Relaxed structures: I-43d Bi4Ge3O12(100) on P21/c TaON(100)

1 cell of Bi4Ge3O12(100) on 4 of TaON(100), with [001] along [010]; the film is strained by −1.1% and −3.9% in the plane and +1.8% along its normal. The learned potential PET-MAD placed the film on the substrate, for up to three pairs of terminations. DFT then relaxed up to 6 Å on each side of the interface, with the rest of the substrate held and the rest of the film rigid, and the same atoms of each slab alone.

The strained slab of I-43d Bi4Ge3O12(100) alone (28 Bi, 21 Ge and 84 O atoms), relaxed in r2SCAN+rVV10:
133
Lattice="10.0627 0 0 0 10.3478 0 0 0 33.6" pbc="T T F"
O 6.367 1.166 6.668
O 2.719 1.153 6.809
O 5.74 8.411 7.28
Bi 7.792 2.557 7.478
Ge 6.342 10.035 7.612
Bi 0.698 0.523 7.85
O 6.58 4.171 7.768
O 0.87 8.826 7.994
Ge 3.704 1.277 8.215
O 0.1 3.963 8.425
O 7.855 9.92 8.423
Bi 2.129 4.44 8.611
O 2.041 6.543 8.646
O 4.933 0.095 8.708
O 4.58 5.944 8.677
Bi 4.213 8.025 8.723
O 4.373 2.713 8.938
Ge 6.03 5.122 9.13
O 2.284 0.843 9.261
Ge 1.057 7.784 9.386
O 7.343 6.214 9.517
O 7.581 2.205 9.578
O 9.928 0.432 9.934
O 9.774 6.971 10.137
Bi 7.8 8.268 10.211
Bi 9.187 4.747 10.302
O 5.531 8.28 10.594
Ge 8.602 1.272 10.697
O 5.727 4.351 10.706
O 1.427 4.551 10.684
O 1.896 8.616 10.699
Bi 5.26 2.254 10.904
O 3.932 0.058 11.376
Bi 1.841 0.457 11.366
O 3.202 2.575 11.392
O 7.736 0.062 11.617
O 9.271 2.583 11.662
Ge 4.796 9.062 12.037
Ge 2.28 3.862 12.076
O 7.721 7.658 12.434
O 9.48 5.221 12.532
O 3.111 5.197 12.789
O 3.973 7.708 12.792
Bi 5.256 5.595 12.929
Bi 1.83 7.313 12.929
O 1.463 3.064 13.382
O 5.267 3.431 13.388
Ge 8.576 6.455 13.378
O 1.816 9.475 13.394
O 5.618 9.844 13.382
Bi 9.389 3.026 13.83
Bi 7.755 9.881 13.828
O 7.34 1.691 13.949
O 9.805 0.866 13.953
O 7.355 5.628 14.318
O 9.796 7.278 14.322
Ge 6.042 2.576 14.707
Ge 1.04 10.329 14.712
O 4.828 5.784 15.078
O 2.258 7.122 15.078
O 2.274 0.917 15.51
O 4.811 1.641 15.51
Bi 2.742 3.03 15.613
Bi 4.339 9.875 15.612
O 0.624 3.192 16.009
Ge 3.544 6.454 16.047
O 6.456 9.707 16.007
O 6.715 3.464 16.061
O 0.368 9.437 16.067
Bi 6.856 5.603 16.478
Bi 0.231 7.298 16.483
O 8.961 5.164 16.582
O 8.188 7.74 16.586
O 2.892 5.136 16.995
O 4.199 7.772 16.992
Ge 9.835 3.88 17.377
Ge 7.312 9.025 17.376
O 4.341 0.027 17.776
O 2.739 2.531 17.778
O 8.143 0.024 18.116
O 9.004 2.534 18.12
Bi 0.225 0.421 18.257
Bi 6.861 2.139 18.257
Ge 3.545 1.281 18.705
O 6.848 4.301 18.722
O 0.587 4.67 18.709
O 6.494 8.238 18.709
O 0.235 8.604 18.715
Bi 2.724 4.707 19.156
Bi 4.357 8.2 19.157
O 4.774 6.04 19.281
O 2.308 6.865 19.277
O 2.324 0.454 19.645
O 4.765 2.104 19.649
Ge 6.09 5.159 20.025
Ge 1.017 7.763 20.035
O 9.87 0.652 20.36
O 7.275 1.929 20.486
O 7.353 6.088 20.771
O 9.853 6.91 20.946
Bi 7.767 8.244 20.929
Bi 9.478 4.753 21.027
O 5.592 8.346 21.271
Ge 8.637 1.337 21.413
O 5.42 4.286 21.398
O 1.696 8.639 21.417
O 1.571 4.881 21.561
O 3.894 0.031 21.715
Bi 1.811 0.584 21.795
Bi 5.243 2.083 21.807
O 3.085 2.604 21.95
O 9.56 2.606 22.213
O 8.249 10.213 22.299
Ge 4.765 9.156 22.619
Ge 2.379 3.952 22.868
O 7.497 7.723 23.003
O 9.126 5.171 23.129
Bi 5.42 5.977 23.218
Bi 1.632 7.439 23.364
O 4.008 7.779 23.4
O 3.53 5.016 23.645
O 5.584 10.223 23.689
O 7.428 1.991 23.799
Ge 8.413 6.58 24
O 1.792 9.494 23.977
O 1.378 3.262 24.08
Bi 7.604 10.338 24.338
Bi 9.295 3.116 24.361
O 9.789 7.511 24.538
O 9.848 0.889 24.718
O 7.058 5.834 24.823
Ge 0.979 10.172 25.387
O 1.293 9.823 26.946
